Relaxed structures: P21/m HfSe3(10-1) on F-43m InP(110)

2 cells of HfSe3(10-1) on 3 of InP(110), with [010] along [1-1-2]; the film is strained by −0.9% and −3.2% in the plane and +0.8% along its normal. The learned potential PET-MAD placed the film on the substrate, for up to three pairs of terminations. DFT then relaxed up to 6 Å on each side of the interface, with the rest of the substrate held and the rest of the film rigid, and the same atoms of each slab alone.

The strained slab of P21/m HfSe3(10-1) alone (20 Hf and 60 Se atoms), relaxed in r2SCAN+rVV10:
80
Lattice="4.162 5.886 0 -8.3241 5.886 0 0 0 36" pbc="T T F"
Se -5.632 4.066 6.534
Se -3.551 7.009 6.536
Se -0.216 0.234 6.744
Se 1.868 3.175 6.739
Se -2.219 3.857 6.934
Se -0.138 6.8 6.934
Hf -5.938 6.489 7.53
Hf -3.857 9.432 7.53
Hf -4.076 2.965 8.676
Hf -1.994 5.908 8.676
Se -8.078 5.797 9.044
Se -5.999 8.742 9.041
Se -1.424 3.3 9.085
Se 0.658 6.243 9.085
Se -4.493 5.468 9.573
Se -2.413 8.41 9.573
Se -3.886 2.829 11.593
Se -1.805 5.772 11.593
Se -0.397 2.534 11.949
Se -6.965 4.987 11.917
Se 1.684 5.477 11.949
Se -4.884 7.93 11.917
Hf -4.334 5.362 12.397
Hf -2.253 8.305 12.397
Hf -2.303 1.697 13.681
Hf -0.222 4.64 13.681
Se -6.24 4.522 14.126
Se -4.16 7.465 14.126
Se 0.334 2.074 14.163
Se 2.414 5.017 14.163
Se -2.749 4.232 14.484
Se -0.668 7.175 14.484
Se -2.133 1.589 16.554
Se -0.052 4.532 16.554
Se -5.212 3.747 16.878
Se -3.131 6.69 16.878
Se -6.968 7.181 16.91
Se -4.887 10.124 16.91
Hf -2.581 4.122 17.358
Hf -0.499 7.065 17.358
Hf -0.55 0.458 18.642
Hf 1.531 3.401 18.642
Se -4.487 3.282 19.087
Se -2.406 6.225 19.087
Se -6.237 6.721 19.124
Se -4.156 9.664 19.124
Se -0.996 2.992 19.445
Se 1.085 5.935 19.445
Se -0.38 0.349 21.514
Se 1.701 3.292 21.514
Se -3.459 2.508 21.838
Se -1.378 5.451 21.838
Se -5.215 5.941 21.871
Se -3.134 8.884 21.871
Hf -0.827 2.882 22.318
Hf 1.254 5.825 22.318
Hf -7.121 5.104 23.603
Hf -5.04 8.047 23.603
Se -2.734 2.043 24.047
Se -0.653 4.986 24.047
Se -4.484 5.481 24.084
Se -2.403 8.424 24.084
Se 0.757 1.753 24.406
Se 2.838 4.696 24.406
Se -6.968 5.003 26.424
Se -4.887 7.946 26.424
Se -1.708 1.279 26.904
Se 0.373 4.222 26.904
Se -3.389 4.675 26.929
Se -1.308 7.618 26.929
Hf 0.936 1.622 27.328
Hf 3.017 4.565 27.328
Hf -5.514 3.979 28.46
Hf -3.433 6.922 28.46
Se -0.929 0.74 29.068
Se 1.152 3.683 29.068
Se -2.914 4.351 29.231
Se -0.833 7.294 29.231
Se -5.819 6.401 29.451
Se -3.738 9.344 29.451
